Relaxed crystal structures

Y16Si11Te (P-4), relaxed in r2SCAN:
{"group": "P-4", "cell": {"a": 8.839, "c": 8.794}, "sites": [["Te", "1a", 0, 0, 0], ["Si", "1d", 0.5, 0.5, 0.5], ["Si", "2g", 0, 0.5, 0.7481], ["Si", "4h", 0.3721, 0.7519, 0.8763], ["Si", "4h", 0.8732, 0.2484, 0.371], ["Y", "4h", 0.0682, 0.8121, 0.6832], ["Y", "4h", 0.5646, 0.3156, 0.1919], ["Y", "4h", 0.3293, 0.0726, 0.94], ["Y", "4h", 0.8165, 0.5637, 0.4397]]}

Y16AlSi11 (P-4), relaxed in r2SCAN:
{"group": "P-4", "cell": {"a": 8.822, "c": 8.813}, "sites": [["Al", "1a", 0, 0, 0], ["Si", "1d", 0.5, 0.5, 0.5], ["Si", "2g", 0, 0.5, 0.748], ["Si", "4h", 0.3728, 0.7504, 0.8751], ["Si", "4h", 0.8747, 0.2497, 0.3734], ["Y", "4h", 0.0674, 0.8146, 0.6875], ["Y", "4h", 0.5655, 0.3147, 0.1914], ["Y", "4h", 0.3228, 0.0689, 0.9417], ["Y", "4h", 0.8155, 0.5641, 0.4401]]}

Y16AlSi11 (P-4), relaxed in LDA:
{"group": "P-4", "cell": {"a": 8.622, "c": 8.618}, "sites": [["Al", "1a", 0, 0, 0], ["Si", "1d", 0.5, 0.5, 0.5], ["Si", "2g", 0, 0.5, 0.7472], ["Si", "4h", 0.3717, 0.7504, 0.875], ["Si", "4h", 0.8751, 0.2491, 0.372], ["Y", "4h", 0.0702, 0.816, 0.6877], ["Y", "4h", 0.5678, 0.3166, 0.1931], ["Y", "4h", 0.3255, 0.0702, 0.9443], ["Y", "4h", 0.8174, 0.5655, 0.4418]]}

Y16InSi11 (P-4), relaxed in r2SCAN:
{"group": "P-4", "cell": {"a": 8.844, "c": 8.828}, "sites": [["In", "1a", 0, 0, 0], ["Si", "1d", 0.5, 0.5, 0.5], ["Si", "2g", 0, 0.5, 0.748], ["Si", "4h", 0.3728, 0.7507, 0.8753], ["Si", "4h", 0.874, 0.2501, 0.3732], ["Y", "4h", 0.0672, 0.8134, 0.6853], ["Y", "4h", 0.5646, 0.3146, 0.1916], ["Y", "4h", 0.3264, 0.0706, 0.9409], ["Y", "4h", 0.8151, 0.5639, 0.4398]]}

Y16ZnSi11 (P-4), relaxed in r2SCAN:
{"group": "P-4", "cell": {"a": 8.795, "c": 8.82}, "sites": [["Zn", "1a", 0, 0, 0], ["Si", "1d", 0.5, 0.5, 0.5], ["Si", "2g", 0, 0.5, 0.7474], ["Si", "4h", 0.3716, 0.7513, 0.8757], ["Si", "4h", 0.8753, 0.2492, 0.3721], ["Y", "4h", 0.0683, 0.8149, 0.6852], ["Y", "4h", 0.5662, 0.3144, 0.1912], ["Y", "4h", 0.32, 0.0683, 0.9433], ["Y", "4h", 0.8157, 0.5635, 0.4398]]}

Y16CuSi11 (P-4), relaxed in r2SCAN:
{"group": "P-4", "cell": {"a": 8.774, "c": 8.819}, "sites": [["Cu", "1a", 0, 0, 0], ["Si", "1d", 0.5, 0.5, 0.5], ["Si", "2g", 0, 0.5, 0.7474], ["Si", "4h", 0.3723, 0.7509, 0.8753], ["Si", "4h", 0.8759, 0.249, 0.3722], ["Y", "4h", 0.0685, 0.8154, 0.6858], ["Y", "4h", 0.5671, 0.3146, 0.1908], ["Y", "4h", 0.3155, 0.0664, 0.9444], ["Y", "4h", 0.8158, 0.5636, 0.4401]]}

Y16CdSi11 (P-4), relaxed in r2SCAN:
{"group": "P-4", "cell": {"a": 8.83, "c": 8.829}, "sites": [["Cd", "1a", 0, 0, 0], ["Si", "1d", 0.5, 0.5, 0.5], ["Si", "2g", 0, 0.5, 0.7466], ["Si", "4h", 0.3705, 0.7517, 0.8759], ["Si", "4h", 0.8746, 0.2492, 0.3711], ["Y", "4h", 0.0688, 0.8134, 0.6827], ["Y", "4h", 0.5653, 0.3141, 0.1917], ["Y", "4h", 0.3269, 0.0712, 0.9428], ["Y", "4h", 0.8154, 0.5627, 0.4394]]}

Y16PtSi11 (P-4), relaxed in r2SCAN:
{"group": "P-4", "cell": {"a": 8.768, "c": 8.829}, "sites": [["Pt", "1a", 0, 0, 0], ["Si", "1d", 0.5, 0.5, 0.5], ["Si", "2g", 0, 0.5, 0.7481], ["Si", "4h", 0.3739, 0.7507, 0.8748], ["Si", "4h", 0.8758, 0.2504, 0.3738], ["Y", "4h", 0.0671, 0.8168, 0.6859], ["Y", "4h", 0.5669, 0.3146, 0.1905], ["Y", "4h", 0.312, 0.065, 0.9444], ["Y", "4h", 0.8158, 0.5646, 0.4407]]}
